Relaxed surfaces of Si5C2N4 (P63cm)

Miller indices refer to the conventional cell with roughly a = 5.2 Å, c = 9.8 Å. A slab's termination, or an adsorbate's site, needn't be the most stable one. Unless it was free, the lattice is the bulk crystal's, which may come from another functional.

A (10-11) slab (24 C, 48 N and 60 Si atoms), relaxed in r2SCAN with the first 54 atoms held:
132
Lattice="10.5012 0 0 -2.6253 10.8384 0 0 0 26.6052" pbc="T T F"
N 0 4.059 10.988
N 5.251 4.059 10.988
Si 3.507 3.816 11.1
Si 8.758 3.816 11.1
Si 2.625 6.78 11.4
Si 7.876 6.78 11.4
N -1.067 7.513 11.427
N 4.184 7.513 11.427
C 0 10.197 11.49
C 5.251 10.197 11.49
N 3.116 2.272 11.813
N 8.367 2.272 11.813
Si 1.754 9.556 11.793
Si 7.004 9.556 11.793
C 2.625 5.096 12.178
C 7.876 5.096 12.178
N 1.558 7.87 12.199
N 6.809 7.87 12.199
Si 0.872 4.45 12.47
Si 6.122 4.45 12.47
Si 0 7.416 12.775
Si 5.251 7.416 12.775
N 2.625 10.432 13.051
N 7.876 10.432 13.051
Si -0.882 10.189 13.164
Si 4.369 10.189 13.164
Si 2.625 2.315 13.463
Si 7.876 2.315 13.463
N 1.067 3.048 13.491
N 6.318 3.048 13.491
C 0 5.732 13.554
C 5.251 5.732 13.554
Si 3.497 5.091 13.857
Si 8.748 5.091 13.857
N -0.491 8.645 13.877
N 4.76 8.645 13.877
C 2.625 0.631 14.242
C 7.876 0.631 14.242
N 3.692 3.404 14.263
N 8.943 3.404 14.263
Si 1.754 10.823 14.534
Si 7.004 10.823 14.534
Si 0 2.951 14.839
Si 5.251 2.951 14.839
N 2.625 5.966 15.115
N 7.876 5.966 15.115
Si 0.882 5.724 15.227
Si 6.133 5.724 15.227
Si 0 8.688 15.527
Si 5.251 8.688 15.527
C 0 1.267 15.618
C 5.251 1.267 15.618
N 1.558 9.421 15.555
N 6.809 9.421 15.555
N 2.558 2.293 6.897
N 7.808 2.293 6.897
Si 1.06 1.791 7.272
Si 6.311 1.791 7.272
N 1.444 5.691 7.291
N 6.694 5.691 7.291
N 0.46 0.308 7.602
N 5.712 0.307 7.603
Si 0.069 4.914 7.578
Si 5.32 4.915 7.578
N -1.21 5.963 7.87
N 4.04 5.963 7.871
C -0.059 3.171 8.049
C 5.192 3.171 8.05
Si -1.294 7.663 8.07
Si 3.956 7.663 8.072
Si 3.447 2.503 8.28
Si 8.698 2.503 8.279
Si 2.499 5.417 8.543
Si 7.75 5.417 8.542
N 0.001 8.437 8.925
N 5.252 8.437 8.925
Si 1.776 8.227 9.041
Si 7.027 8.226 9.04
Si -0.026 0.379 9.203
Si 5.225 0.379 9.204
N 3.67 1.113 9.349
N 8.921 1.113 9.348
C 2.625 3.815 9.453
C 7.876 3.814 9.453
Si 0.873 3.149 9.748
Si 6.124 3.149 9.747
N 2.193 6.695 9.728
N 7.445 6.695 9.728
N 1.033 1.465 10.139
N 6.283 1.465 10.141
C 2.614 9.545 10.095
C 7.864 9.544 10.093
Si -0.873 8.945 10.44
Si 4.378 8.945 10.44
Si 2.617 1.049 10.686
Si 7.868 1.05 10.685
Si 1.697 0.532 15.886
Si 7.031 0.563 15.862
N 0.417 4.214 15.989
N 5.688 4.199 15.968
C -0.061 6.962 16.325
C 5.203 7.027 16.291
N -1.093 9.709 16.299
N 4.155 9.737 16.263
Si 3.411 6.586 16.594
Si 8.68 6.313 16.692
Si 7.86 9.318 17.006
Si 2.645 9.415 16.966
N 2.626 1.235 17.188
N 7.938 1.182 17.241
Si 4.338 1.333 17.291
Si 9.755 1.095 17.446
Si 4.973 4.337 17.518
N 3.528 5.193 17.577
C 7.872 7.601 17.649
Si -0.117 4.088 17.664
N 8.736 4.723 17.712
C 2.529 7.773 17.684
Si 1.038 6.878 17.77
Si 6.308 6.903 17.751
N 5.285 0.055 18.058
N 7.506 10.482 18.132
Si 6.679 1.08 18.388
C 0.095 2.474 18.37
N 6.123 5.346 18.394
Si 1.822 2.072 18.463
C 4.604 2.821 18.466
Si 7.318 4.136 18.489
N 0.958 5.311 18.493
Si 2.494 4.551 18.702
C 6.185 2.707 18.879
C 3.198 2.994 19.243
